Relaxed structures: C2/m TaSb2(20-1) on P-3m1 Ge2Sb2Te5(0001)

4 cells of TaSb2(20-1) on 7 of Ge2Sb2Te5(0001), with [010] along [1-100]; the film is strained by +2.6% and +0.1% in the plane and −0.5% along its normal. The learned potential PET-MAD placed the film on the substrate, for up to three pairs of terminations. DFT then relaxed up to 6 Å on each side of the interface, with the rest of the substrate held and the rest of the film rigid, and the same atoms of each slab alone.

The interface (28 Ge, 76 Sb, 24 Ta and 70 Te atoms), relaxed in r2SCAN+rVV10:
198
Lattice="0 7.3495 0 -14.8514 -3.6748 0 0 0 61.44" pbc="T T F"
Te -12.727 -2.448 6.963
Te -14.848 1.227 6.963
Te -10.605 1.227 6.963
Te -6.362 1.227 6.963
Te -2.118 1.227 6.963
Te -8.483 4.902 6.963
Te -4.24 4.902 6.963
Sb -14.846 -3.671 8.669
Sb -12.724 0.004 8.669
Sb -8.481 0.004 8.669
Sb -4.238 0.004 8.669
Sb -10.603 3.679 8.669
Sb -6.359 3.679 8.669
Sb -2.116 3.679 8.669
Te -14.849 -1.223 10.685
Te -10.606 -1.223 10.685
Te -6.363 -1.223 10.685
Te -12.728 2.452 10.685
Te -8.484 2.452 10.685
Te -4.241 2.452 10.685
Te -2.12 6.127 10.685
Ge -12.73 -2.45 12.345
Ge -10.608 1.225 12.345
Ge -6.365 1.225 12.345
Ge -2.122 1.225 12.345
Ge -8.486 4.9 12.345
Ge -4.243 4.9 12.345
Ge 0 4.9 12.345
Te -12.73 0 14.063
Te -8.486 0 14.063
Te -4.243 0 14.063
Te 0 0 14.063
Te -10.608 3.675 14.063
Te -6.365 3.675 14.063
Te -2.122 3.675 14.063
Ge -10.608 -1.225 15.782
Ge -6.365 -1.225 15.782
Ge -12.73 2.45 15.782
Ge -8.486 2.45 15.782
Ge -4.243 2.45 15.782
Ge 0 2.45 15.782
Ge -2.122 6.125 15.782
Te -12.73 -2.45 17.441
Te -10.608 1.225 17.441
Te -6.365 1.225 17.441
Te -2.122 1.225 17.441
Te -8.486 4.9 17.441
Te -4.243 4.9 17.441
Te 0 4.9 17.441
Sb -12.73 0 19.471
Sb -8.486 0 19.471
Sb -4.243 0 19.471
Sb 0 0 19.471
Sb -10.608 3.675 19.471
Sb -6.365 3.675 19.471
Sb -2.122 3.675 19.471
Te -10.608 -1.225 21.173
Te -6.365 -1.225 21.173
Te -12.73 2.45 21.173
Te -8.486 2.45 21.173
Te -4.243 2.45 21.173
Te 0 2.45 21.173
Te -2.122 6.125 21.173
Te -12.73 -2.45 24.284
Te -10.608 1.225 24.284
Te -6.365 1.225 24.284
Te -2.122 1.225 24.284
Te -8.486 4.9 24.284
Te -4.243 4.9 24.284
Te 0 4.9 24.284
Sb -12.73 0 25.986
Sb -8.486 0 25.986
Sb -4.243 0 25.986
Sb 0 0 25.986
Sb -10.608 3.675 25.986
Sb -6.365 3.675 25.986
Sb -2.122 3.675 25.986
Te -10.608 -1.225 28.016
Te -6.365 -1.225 28.016
Te -12.73 2.45 28.016
Te -8.486 2.45 28.016
Te -4.243 2.45 28.016
Te 0 2.45 28.016
Te -2.122 6.125 28.016
Ge -12.73 -2.45 29.675
Ge -10.608 1.225 29.675
Ge -6.365 1.225 29.675
Ge -2.122 1.225 29.675
Ge -8.486 4.9 29.675
Ge -4.243 4.9 29.675
Ge 0 4.9 29.675
Te -12.73 0 31.394
Te -8.486 0 31.394
Te -4.243 0 31.394
Te 0 0 31.394
Te -10.608 3.675 31.394
Te -6.365 3.675 31.394
Te -2.122 3.675 31.394
Ge -10.608 -1.225 33.112
Ge -6.365 -1.225 33.112
Ge -12.73 2.45 33.112
Ge -8.486 2.45 33.112
Ge -4.243 2.45 33.112
Ge 0 2.45 33.112
Ge -2.122 6.125 33.112
Te -12.724 -2.458 34.74
Te -10.629 1.228 34.746
Te -2.123 1.24 34.766
Te -6.361 1.253 34.785
Te -8.472 4.913 34.785
Te -4.24 4.944 34.807
Te -0.015 4.903 34.764
Sb -8.5 0.027 36.748
Sb -14.848 3.664 36.746
Sb -12.748 -0.033 36.764
Sb -4.24 0.048 36.775
Sb -10.572 3.653 36.76
Sb -6.351 3.716 36.843
Sb -2.139 3.692 36.847
Te -12.707 2.415 38.433
Te -10.627 -1.229 38.474
Te -6.406 -1.139 38.485
Te -0.011 2.441 38.536
Te -8.477 2.476 38.535
Te -2.098 6.158 38.514
Te -4.229 2.534 38.59
Sb -6.255 1.259 41.513
Sb -13.628 -0.523 41.568
Sb -2.19 1.276 41.643
Sb -13.697 3.179 41.563
Sb -6.233 4.952 41.566
Sb -9.62 -0.504 41.692
Sb -9.632 3.162 41.711
Sb -2.187 4.947 41.706
Ta -11.712 -2.389 42.6
Ta -4.281 -0.53 42.581
Ta -11.71 1.312 42.601
Ta -4.284 3.119 42.563
Ta -14.597 -2.353 43.622
Ta -7.162 -0.546 43.606
Ta -14.6 1.306 43.603
Ta -7.171 3.117 43.588
Sb -9.309 1.28 44.14
Sb -1.903 3.125 44.127
Sb -9.308 4.966 44.14
Sb -1.885 6.83 44.134
Sb -12.547 -0.524 44.62
Sb -5.129 1.295 44.609
Sb -12.561 3.141 44.626
Sb -5.122 4.957 44.608
Sb -14.441 -2.37 46.567
Sb -7.015 -0.533 46.567
Sb -14.441 1.304 46.567
Sb -7.015 3.142 46.567
Sb -10.216 -2.396 46.888
Sb -2.79 -0.559 46.888
Sb -10.216 1.279 46.888
Sb -2.79 3.116 46.888
Ta -12.339 -0.55 47.524
Ta -4.913 1.287 47.524
Ta -12.339 3.124 47.524
Ta -4.913 4.962 47.524
Ta -7.886 1.301 48.653
Ta -0.46 3.138 48.653
Ta -7.886 4.976 48.653
Ta -0.46 6.813 48.653
Sb -10.007 -0.54 49.284
Sb -2.581 1.298 49.284
Sb -10.007 3.135 49.284
Sb -2.581 4.972 49.284
Sb -13.21 -2.389 49.611
Sb -5.784 -0.552 49.611
Sb -13.21 1.286 49.611
Sb -5.784 3.123 49.611
Sb -7.676 1.294 51.544
Sb -0.251 3.131 51.544
Sb -7.676 4.968 51.544
Sb -0.251 6.806 51.544
Sb -10.905 -0.547 51.975
Sb -3.479 1.29 51.975
Sb -10.905 3.128 51.975
Sb -3.479 4.965 51.975
Ta -13.025 -2.384 52.53
Ta -5.599 -0.547 52.53
Ta -13.025 1.29 52.53
Ta -5.599 3.128 52.53
Ta -8.536 -0.545 53.548
Ta -1.111 1.292 53.548
Ta -8.536 3.13 53.548
Ta -1.111 4.967 53.548
Sb -10.652 -2.393 54.417
Sb -3.226 -0.555 54.417
Sb -10.652 1.282 54.417
Sb -3.226 3.12 54.417
Sb -13.993 -0.545 54.652
Sb -6.568 1.292 54.652
Sb -13.993 3.13 54.652
Sb -6.568 4.967 54.652

The strained slab of C2/m TaSb2(20-1) alone (48 Sb and 24 Ta atoms), relaxed in r2SCAN+rVV10:
72
Lattice="0 7.3495 0 -14.8514 -3.6748 0 0 0 26.88" pbc="T T F"
Sb -13.682 -0.539 6.863
Sb -6.257 1.299 6.863
Sb -13.682 3.136 6.863
Sb -6.257 4.973 6.863
Sb -9.625 -0.536 7.039
Sb -2.199 1.302 7.039
Sb -9.625 3.139 7.039
Sb -2.199 4.976 7.039
Ta -11.742 -2.375 7.949
Ta -4.317 -0.538 7.949
Ta -11.742 1.3 7.949
Ta -4.317 3.137 7.949
Ta -14.574 -2.377 8.96
Ta -7.149 -0.539 8.96
Ta -14.574 1.298 8.96
Ta -7.149 3.136 8.96
Sb -9.315 1.296 9.457
Sb -1.889 3.134 9.457
Sb -9.315 4.971 9.457
Sb -1.889 6.809 9.457
Sb -12.555 -0.539 9.979
Sb -5.13 1.298 9.979
Sb -12.555 3.135 9.979
Sb -5.13 4.973 9.979
Sb -14.445 -2.372 11.919
Sb -7.02 -0.535 11.919
Sb -14.445 1.303 11.919
Sb -7.02 3.14 11.919
Sb -10.221 -2.398 12.241
Sb -2.795 -0.56 12.241
Sb -10.221 1.277 12.241
Sb -2.795 3.114 12.241
Ta -12.344 -0.552 12.876
Ta -4.918 1.285 12.876
Ta -12.344 3.123 12.876
Ta -4.918 4.96 12.876
Ta -7.891 1.299 14.006
Ta -0.465 3.137 14.006
Ta -7.891 4.974 14.006
Ta -0.465 6.811 14.006
Sb -10.012 -0.541 14.636
Sb -2.586 1.296 14.636
Sb -10.012 3.133 14.636
Sb -2.586 4.971 14.636
Sb -13.215 -2.391 14.964
Sb -5.789 -0.553 14.964
Sb -13.215 1.284 14.964
Sb -5.789 3.122 14.964
Sb -7.681 1.292 16.896
Sb -0.256 3.13 16.896
Sb -7.681 4.967 16.896
Sb -0.256 6.804 16.896
Sb -10.91 -0.548 17.327
Sb -3.484 1.289 17.327
Sb -10.91 3.126 17.327
Sb -3.484 4.964 17.327
Ta -13.03 -2.386 17.883
Ta -5.604 -0.548 17.883
Ta -13.03 1.289 17.883
Ta -5.604 3.126 17.883
Ta -8.541 -0.547 18.901
Ta -1.116 1.291 18.901
Ta -8.541 3.128 18.901
Ta -1.116 4.965 18.901
Sb -10.657 -2.394 19.77
Sb -3.231 -0.557 19.77
Sb -10.657 1.281 19.77
Sb -3.231 3.118 19.77
Sb -13.998 -0.546 20.005
Sb -6.573 1.291 20.005
Sb -13.998 3.128 20.005
Sb -6.573 4.966 20.005
